Relaxed structures: P4/nmm BiOI(001) on P-43m Cu3NbSe4(100)

4 cells of BiOI(001) on 2 of Cu3NbSe4(100), with [010] along [011]; the film is strained by −0.5% and −0.5% in the plane and +1.5% along its normal. The learned potential PET-MAD placed the film on the substrate, for up to three pairs of terminations. DFT then relaxed up to 6 Å on each side of the interface, with the rest of the substrate held and the rest of the film rigid, and the same atoms of each slab alone.

The interface (16 Bi, 24 Cu, 16 I, 8 Nb, 16 O and 32 Se atoms), relaxed in r2SCAN+rVV10:
112
Lattice="5.6223 5.6223 0 -5.6223 5.6223 0 0 0 53.76" pbc="T T F"
Cu 2.804 2.813 7.204
Se 1.373 1.376 8.34
Se -1.383 4.239 8.319
Se 1.382 7.003 8.316
Se -1.377 9.865 8.338
Cu -0.012 2.856 9.741
Cu -2.77 5.608 9.739
Cu 2.76 5.633 9.741
Cu 0.01 8.381 9.74
Nb 2.81 8.432 9.65
Nb 2.809 2.81 9.789
Se 4.21 7.029 11.111
Se 1.406 9.831 11.111
Se 1.393 4.223 11.176
Se -1.401 7.014 11.174
Cu -2.811 2.811 12.533
Cu 2.811 2.811 12.533
Se 1.397 1.397 13.93
Se -1.397 4.226 13.93
Se 4.226 4.226 13.93
Se 1.397 7.019 13.93
Nb -2.811 2.811 15.344
Cu 0 2.811 15.344
Nb 2.811 2.811 15.344
Cu -2.811 5.622 15.344
Cu 2.811 5.622 15.344
Cu 0 8.433 15.344
Se -1.397 1.397 16.759
Se -4.226 4.226 16.759
Se 1.397 4.226 16.759
Se -1.397 7.019 16.759
Cu -2.811 2.811 18.155
Cu 2.811 2.811 18.155
Se 1.397 1.397 19.552
Se -1.397 4.226 19.552
Se 4.226 4.226 19.552
Se 1.397 7.019 19.552
Nb -2.811 2.811 20.966
Cu 0 2.811 20.966
Nb 2.811 2.811 20.966
Cu -2.811 5.622 20.966
Cu 2.811 5.622 20.966
Cu 0 8.433 20.966
Se -1.397 1.397 22.381
Se -4.226 4.226 22.381
Se 1.397 4.226 22.381
Se -1.397 7.019 22.381
Cu -2.81 2.812 23.755
Cu 2.812 2.813 23.804
Se -1.391 4.232 25.133
Se 1.393 7.018 25.134
Se 1.407 1.409 25.206
Se 4.217 4.219 25.205
Nb -2.81 2.815 26.527
Cu 0.009 2.868 26.577
Cu -2.755 5.633 26.576
Cu 2.759 5.618 26.577
Cu -0.007 8.383 26.576
Nb 2.812 2.814 26.661
Se -1.391 1.396 27.958
Se -4.229 4.235 27.956
Se 1.387 4.24 28.009
Se -1.384 7.011 28.009
Cu -2.809 2.817 29.237
I -1.389 4.249 30.934
I 1.38 7.018 30.934
I 1.398 1.414 30.959
I 4.215 4.232 30.959
Bi -1.399 1.408 32.808
Bi -4.234 4.242 32.808
Bi 1.419 4.211 32.813
Bi -1.43 7.061 32.813
O -0.006 0.013 34.032
O -2.817 2.824 34.036
O 0 2.82 34.032
O 2.806 2.824 34.037
O -2.82 5.639 34.032
O -0.006 5.635 34.021
O 2.81 5.63 34.032
O -0.01 8.45 34.032
Bi 1.401 1.421 35.256
Bi -1.41 4.232 35.256
Bi 4.212 4.232 35.256
Bi 1.401 7.043 35.256
I -1.411 1.413 37.11
I -4.223 4.224 37.11
I 1.4 4.224 37.11
I -1.411 7.035 37.11
I 1.401 1.417 40.319
I -1.41 4.229 40.319
I 4.213 4.229 40.319
I 1.401 7.04 40.319
Bi -1.416 1.418 42.171
Bi -4.227 4.229 42.171
Bi 1.395 4.229 42.171
Bi -1.416 7.04 42.171
O -0.008 0.01 43.397
O -2.819 2.821 43.397
O -0.009 2.822 43.398
O 2.803 2.821 43.397
O -2.82 5.633 43.398
O -0.008 5.632 43.397
O 2.802 5.633 43.398
O -0.009 8.444 43.398
Bi 1.397 1.42 44.622
Bi -1.414 4.231 44.622
Bi 4.208 4.231 44.622
Bi 1.397 7.042 44.622
I -1.409 1.415 46.487
I -4.221 4.226 46.487
I 1.402 4.226 46.487
I -1.409 7.037 46.487

The strained slab of P4/nmm BiOI(001) alone (16 Bi, 16 I and 16 O atoms), relaxed in r2SCAN+rVV10:
48
Lattice="5.6223 5.6223 0 -5.6223 5.6223 0 0 0 28.8" pbc="T T F"
I 1.405 1.412 6.627
I -1.408 4.226 6.629
I 4.212 4.228 6.626
I 1.401 7.037 6.629
Bi -1.412 1.425 8.492
Bi -4.223 4.235 8.493
Bi 1.4 4.235 8.495
Bi -1.413 7.047 8.494
O -0.008 0.014 9.717
O -2.818 2.824 9.717
O -0.008 2.824 9.716
O 2.804 2.824 9.719
O -2.818 5.635 9.716
O -0.007 5.636 9.718
O 2.805 5.637 9.716
O -0.007 8.447 9.716
Bi 1.399 1.424 10.943
Bi -1.413 4.235 10.943
Bi 4.21 4.235 10.943
Bi 1.398 7.046 10.943
I -1.414 1.416 12.797
I -4.225 4.228 12.797
I 1.397 4.228 12.797
I -1.414 7.039 12.797
I 1.399 1.421 16.006
I -1.412 4.232 16.006
I 4.21 4.232 16.006
I 1.399 7.043 16.006
Bi -1.419 1.421 17.859
Bi -4.23 4.232 17.859
Bi 1.393 4.232 17.859
Bi -1.419 7.043 17.859
O -0.01 0.013 19.085
O -2.821 2.824 19.085
O -0.011 2.825 19.085
O 2.801 2.824 19.085
O -2.822 5.636 19.085
O -0.01 5.635 19.085
O 2.8 5.636 19.085
O -0.011 8.447 19.085
Bi 1.395 1.423 20.31
Bi -1.416 4.234 20.31
Bi 4.206 4.234 20.31
Bi 1.395 7.045 20.31
I -1.412 1.419 22.174
I -4.223 4.23 22.174
I 1.399 4.23 22.174
I -1.412 7.041 22.174
